Relaxed structures from a DFT study of Cl at the asymmetric 52.2° grain boundary (3 -4 0)/(2 -11 10) (Σ75) in bcc W

They can include metastable forms and reference structures, such as a clean host or a free molecule. Learned potentials proposed many of the starting structures, and made any amorphous part.

The guest in the perfect crystal (1 Cl and 144 W atoms), relaxed in r2SCAN:
145
Lattice="14.4354 0 0 -3.3045 14.0521 0 -6.0872 -6.6128 11.296" pbc="T T T"
W -0.351 3.159 0.307
W 2.444 6.658 0.305
W 5.212 10.153 0.312
W 7.933 13.626 0.27
W 10.882 2.794 0.591
W -0.696 6.277 0.627
W 2.092 9.776 0.623
W 4.859 13.284 0.624
W 7.826 2.383 0.937
W 10.597 5.897 0.935
W -1.04 9.392 0.937
W 1.757 12.903 0.938
W 4.771 2.009 1.247
W 10.254 9.012 1.248
W -1.358 12.506 1.238
W 7.475 5.518 1.251
W 1.901 1.681 1.402
W 4.367 5.149 1.566
W 7.124 8.64 1.565
W 9.882 12.118 1.557
W 12.499 1.208 1.784
W 1.246 4.791 1.869
W 4.005 8.268 1.881
W 6.762 11.76 1.883
W 9.659 0.847 2.204
W -1.951 4.4 2.188
W 0.876 7.891 2.192
W 3.652 11.391 2.2
W 6.601 0.476 2.516
Cl 0.084 1.35 2.51
W 9.369 4.004 2.513
W -2.265 7.499 2.504
W 0.536 11 2.508
W 3.511 0.072 2.833
W 6.265 3.624 2.829
W 9.036 7.127 2.821
W -2.602 10.56 2.818
W 5.916 6.756 3.14
W 8.683 10.238 3.138
W 0.4 -0.647 3.241
W 3.162 3.275 3.152
W 11.622 -0.695 3.464
W 2.796 6.393 3.455
W 5.562 9.877 3.456
W -0.02 3.195 3.615
W 8.512 -1.044 3.773
W 11.268 2.504 3.784
W -0.353 6.067 3.774
W 2.443 9.503 3.769
W 5.401 -1.422 4.086
W 8.164 2.101 4.083
W -3.494 5.628 4.082
W -0.689 9.126 4.083
W 2.316 -1.857 4.431
W 5.053 1.724 4.394
W 7.821 5.238 4.398
W -3.834 8.734 4.397
W 1.938 1.346 4.713
W 4.705 4.866 4.716
W 7.473 8.362 4.709
W -0.9 -2.249 4.752
W 10.425 -2.563 5.026
W -1.239 0.959 5.029
W 4.354 7.995 5.029
W 1.605 4.543 5.071
W 7.309 -2.931 5.345
W 10.074 0.581 5.335
W 1.227 7.621 5.343
W -1.608 4.151 5.388
W 6.955 0.204 5.652
W 9.726 3.722 5.654
W -1.92 7.237 5.655
W 0.891 10.733 5.663
W 3.829 -0.169 5.964
W 6.606 3.341 5.968
W -5.052 6.849 5.964
W -2.257 10.342 5.974
W 0.697 -0.558 6.283
W 3.481 2.961 6.276
W 6.263 6.475 6.282
W -5.406 9.969 6.292
W -2.439 -0.928 6.585
W 0.347 2.589 6.596
W 3.148 6.111 6.61
W 5.911 9.606 6.597
W 8.868 -1.311 6.907
W -2.788 2.201 6.898
W -0.001 5.736 6.918
W 2.789 9.233 6.914
W 5.743 -1.687 7.223
W 8.516 1.824 7.218
W -3.147 5.342 7.231
W -0.344 8.848 7.222
W 2.614 -2.069 7.532
W 5.389 1.447 7.531
W 8.167 4.955 7.532
W -3.477 8.468 7.532
W -0.518 -2.446 7.841
W 2.256 1.069 7.837
W -6.609 8.088 7.845
W 5.046 4.58 7.851
W -0.867 0.693 8.146
W -3.65 -2.822 8.155
W 1.916 4.203 8.162
W 4.7 7.718 8.171
W 7.656 -3.208 8.48
W -4 0.311 8.466
W -1.222 3.822 8.472
W 1.564 7.339 8.475
W 4.519 -3.579 8.785
W 7.307 -0.071 8.786
W -4.35 3.436 8.784
W -1.57 6.956 8.785
W 1.389 -3.958 9.094
W 4.174 -0.445 9.094
W 6.957 3.06 9.1
W -4.687 6.563 9.085
W -1.72 -4.337 9.399
W 1.046 -0.82 9.404
W 3.825 2.684 9.41
W -7.829 6.194 9.418
W -4.863 -4.718 9.721
W -2.075 -1.184 9.707
W 0.694 2.304 9.719
W 3.482 5.816 9.731
W 6.429 -5.099 10.035
W -5.219 -1.582 10.04
W -2.434 1.93 10.034
W 0.333 5.423 10.026
W 3.281 -5.478 10.343
W -5.563 1.546 10.349
W 6.09 -1.961 10.353
W -2.784 5.053 10.353
W 0.18 -5.86 10.662
W 2.94 -2.324 10.654
W 5.738 1.168 10.665
W -5.908 4.671 10.663
W -2.894 -6.264 10.929
W -0.166 -2.71 10.974
W 2.605 0.795 10.972
W 5.391 4.291 10.982
W -3.248 -3.044 11.245
W -0.518 0.42 11.287
W 2.251 3.913 11.29
W 5.045 7.417 11.288

The guest in the perfect crystal (1 Cl and 143 W atoms), relaxed in r2SCAN:
144
Lattice="14.4354 0 0 -3.3045 14.0521 0 -6.0872 -6.6128 11.296" pbc="T T T"
W 2.775 3.516 0.002
W 5.564 7.027 0.004
W 8.346 10.543 0.003
W -0.385 3.169 0.321
W 2.432 6.65 0.315
W 5.215 10.161 0.317
W 8.026 13.678 0.312
W 10.956 2.755 0.629
W -0.698 6.273 0.629
W 2.083 9.783 0.63
W 4.877 13.297 0.629
W 7.824 2.377 0.943
W 10.605 5.892 0.944
W -1.045 9.402 0.946
W 1.747 12.913 0.946
W 4.7 2.003 1.261
W 7.477 5.512 1.259
W 10.257 9.012 1.26
W -1.402 12.531 1.262
W 1.553 1.623 1.578
W 4.346 5.132 1.57
W 7.13 8.649 1.57
W 9.914 12.144 1.584
W -1.567 1.252 1.9
W 1.217 4.756 1.888
W 3.999 8.267 1.884
W 6.78 11.781 1.885
W 9.736 0.86 2.196
W -1.919 4.388 2.203
W 0.868 7.889 2.199
W 3.652 11.401 2.2
W 6.609 0.484 2.514
W 9.393 3.995 2.51
W -2.264 7.511 2.514
W 0.52 11.022 2.513
W 3.471 0.103 2.828
W 6.261 3.619 2.827
W 9.04 7.133 2.829
W -2.612 10.647 2.826
W 3.127 3.238 3.14
W 5.912 6.751 3.141
W 8.701 10.275 3.134
W 0.32 -0.28 3.181
W 11.651 -0.652 3.451
W -0.005 2.859 3.451
W 2.781 6.371 3.451
W 5.57 9.887 3.456
W 8.52 -1.033 3.768
W -3.123 2.475 3.758
W -0.351 5.996 3.769
W 2.435 9.508 3.765
W 5.388 -1.409 4.081
W 8.179 2.102 4.081
W -3.482 5.612 4.083
W -0.702 9.13 4.082
W 2.261 -1.793 4.396
W 5.043 1.723 4.394
W 7.826 5.236 4.397
W -3.829 8.75 4.396
W -0.873 -2.173 4.724
W 1.913 1.347 4.71
W 4.694 4.857 4.707
W 7.476 8.371 4.71
W 10.436 -2.544 5.022
W -1.22 0.968 5.039
W 1.559 4.475 5.025
W 4.346 7.992 5.021
W 7.304 -2.924 5.334
W 10.089 0.585 5.333
W -1.568 4.099 5.335
W 1.214 7.612 5.333
W 6.956 0.209 5.649
W 4.171 -3.305 5.651
W -4.699 3.72 5.651
W -1.915 7.234 5.651
W 3.824 -0.17 5.962
W 6.603 3.343 5.964
W -5.047 6.855 5.966
W -2.264 10.367 5.965
W 0.696 -0.549 6.279
W 3.475 2.965 6.276
W 6.262 6.475 6.274
W -5.397 9.987 6.276
W -2.436 -0.928 6.594
W 0.344 2.586 6.593
W 3.125 6.095 6.576
W 5.912 9.614 6.589
W 8.866 -1.308 6.905
W -2.787 2.208 6.903
W 0.001 5.72 6.908
W 2.775 9.235 6.892
W 5.737 -1.687 7.218
W 8.52 1.829 7.219
W -3.132 5.34 7.219
W -0.347 8.85 7.22
W 2.606 -2.064 7.531
W 5.387 1.447 7.53
W -6.264 4.961 7.533
W -3.478 8.474 7.533
W -0.526 -2.444 7.849
W 2.256 1.073 7.844
W 5.04 4.585 7.849
W -6.616 8.095 7.847
W 4.66 7.717 8.125
W -3.657 -2.823 8.16
W -0.872 0.691 8.163
W 1.92 4.213 8.168
W 7.648 -3.203 8.474
W -4.003 0.311 8.473
W -1.215 3.826 8.474
W 1.565 7.337 8.475
W 4.529 -3.589 8.793
W 7.301 -0.065 8.787
W -4.349 3.446 8.791
W -1.567 6.959 8.788
W 1.394 -3.959 9.102
W 4.17 -0.451 9.099
W 6.958 3.066 9.098
W -4.691 6.577 9.098
W -1.735 -4.334 9.412
W 1.039 -0.825 9.416
W 3.822 2.674 9.411
W 6.596 6.195 9.409
W -4.883 -4.712 9.725
W -2.091 -1.204 9.731
W 0.695 2.312 9.732
W 3.475 5.81 9.715
W 6.431 -5.081 10.032
W -5.22 -1.58 10.04
W -2.437 1.93 10.043
W 0.343 5.445 10.046
W 3.303 -5.477 10.358
W 6.079 -1.948 10.355
W -5.567 1.55 10.357
W -2.783 5.064 10.358
W 0.179 -5.852 10.671
W 2.957 -2.344 10.671
W 5.736 1.175 10.67
W -5.92 4.683 10.671
W -2.881 -6.224 10.977
W -0.174 -2.718 10.985
W 2.604 0.791 10.983
W 5.364 4.268 10.984
Cl -5.554 -6.543 11.246
